Relaxed crystal structures

Ti3V2Si3 (P63/mcm), relaxed in PBE:
{"group": "P6_3/mcm", "cell": {"a": 7.338, "c": 4.945}, "sites": [["V", "4d", "1/3", "2/3", 0], ["Ti", "6g", 0.246, 0, 0.25], ["Si", "6g", 0.6011, 0, 0.25]]}

Ti2VSi6 (C222), relaxed in PBE:
{"group": "C222", "cell": {"a": 4.665, "b": 8.124, "c": 6.504}, "sites": [["V", "2a", 0, 0, 0], ["Ti", "4k", 0.25, 0.25, 0.3341], ["Si", "4g", 0, 0.3353, 0], ["Si", "8l", 0.2426, 0.5792, 0.3298]]}

Sc3V2Si3 (P63/mcm), relaxed in PBE:
{"group": "P6_3/mcm", "cell": {"a": 7.645, "c": 5.179}, "sites": [["V", "4d", "1/3", "2/3", 0], ["Sc", "6g", 0.2439, 0, 0.25], ["Si", "6g", 0.5931, 0, 0.25]]}

Sc3TiVSi3 (P-31m), relaxed in PBE:
{"group": "P-31m", "cell": {"a": 7.7, "c": 5.302}, "sites": [["V", "2c", "1/3", "2/3", 0], ["Ti", "2d", "1/3", "2/3", 0.5], ["Sc", "6k", 0.2422, 0, 0.2508], ["Si", "6k", 0.5933, 0, 0.2322]]}

Sc2V3Si4 (P21/c), relaxed in PBE:
{"group": "P2_1/c", "cell": {"a": 6.631, "b": 6.623, "c": 6.508, "beta": 109.39}, "sites": [["V", "2a", 0, 0, 0], ["V", "4e", 0.2443, 0.8249, 0.7529], ["Sc", "4e", 0.3126, 0.1686, 0.44], ["Si", "4e", 0.4163, 0.962, 0.1368], ["Si", "4e", -0.0067, 0.871, 0.3679]]}

Sc3TiVSi4 (P21), relaxed in PBE:
{"group": "P2_1", "cell": {"a": 6.875, "b": 6.899, "c": 6.728, "beta": 109.32}, "sites": [["Sc", "2a", -0.0029, 0, 0.7476], ["V", "2a", 0.2479, 0.8179, 0.5057], ["Ti", "2a", 0.7491, 0.1795, 0.9963], ["Sc", "2a", 0.3118, 0.1718, 0.1829], ["Sc", "2a", 0.6881, 0.8311, 0.3156], ["Si", "2a", 0.4225, 0.9642, 0.8823], ["Si", "2a", 0.5682, 0.039, 0.6013], ["Si", "2a", 0.996, 0.8769, 0.128], ["Si", "2a", 0.0088, 0.1234, 0.3797]]}

Sc3V2Si4 (P21/c), relaxed in PBE:
{"group": "P2_1/c", "cell": {"a": 6.794, "b": 6.817, "c": 6.683, "beta": 109.71}, "sites": [["Sc", "2a", 0, 0, 0], ["Sc", "4e", 0.3139, 0.1692, 0.4363], ["V", "4e", 0.2485, 0.6781, 0.2552], ["Si", "4e", 0.0037, 0.1241, 0.6249], ["Si", "4e", 0.4268, 0.5398, 0.6403]]}

Sc3TiVSi5 (Ama2), relaxed in PBE:
{"group": "Ama2", "cell": {"a": 3.627, "b": 9.615, "c": 18.805}, "sites": [["Sc", "4b", 0.25, 0.1372, 0], ["Sc", "4b", 0.25, 0.6399, 0.1107], ["Ti", "4b", 0.25, 0.1414, 0.2044], ["V", "4b", 0.25, 0.6429, 0.3016], ["Sc", "4b", 0.25, 0.1407, 0.3984], ["Si", "4b", 0.25, 0.4183, 0.0043], ["Si", "4b", 0.25, 0.9178, 0.108], ["Si", "4b", 0.25, 0.4168, 0.2142], ["Si", "4b", 0.25, 0.9136, 0.2973], ["Si", "4b", 0.25, 0.419, 0.3916]]}

Sc2TiVSi2 (P-4m2), relaxed in PBE:
{"group": "P-4m2", "cell": {"a": 3.821, "c": 7.163}, "sites": [["V", "1a", 0, 0, 0], ["Ti", "1b", 0.5, 0.5, 0], ["Sc", "2g", 0, 0.5, 0.6538], ["Si", "2g", 0, 0.5, 0.2515]]}

ScVSi (P4/nmm), relaxed in PBE:
{"group": "P4/nmm", "origin": 2, "cell": {"a": 3.736, "c": 7.163}, "sites": [["Sc", "2c", 0.25, 0.25, 0.3504], ["V", "2a", 0.75, 0.25, 0], ["Si", "2c", 0.25, 0.25, 0.7564]]}

Sc3Ti2VSi3 (Pmmn), relaxed in PBE:
{"group": "Pmmn", "origin": 2, "cell": {"a": 11.465, "b": 3.859, "c": 7.192}, "sites": [["V", "2b", 0.25, 0.75, 0.0034], ["Ti", "4f", 0.4113, 0.25, 0.0003], ["Sc", "2a", 0.25, 0.25, 0.6533], ["Sc", "4f", 0.5833, 0.25, 0.6543], ["Si", "2a", 0.25, 0.25, 0.2563], ["Si", "4f", 0.5854, 0.25, 0.2527]]}
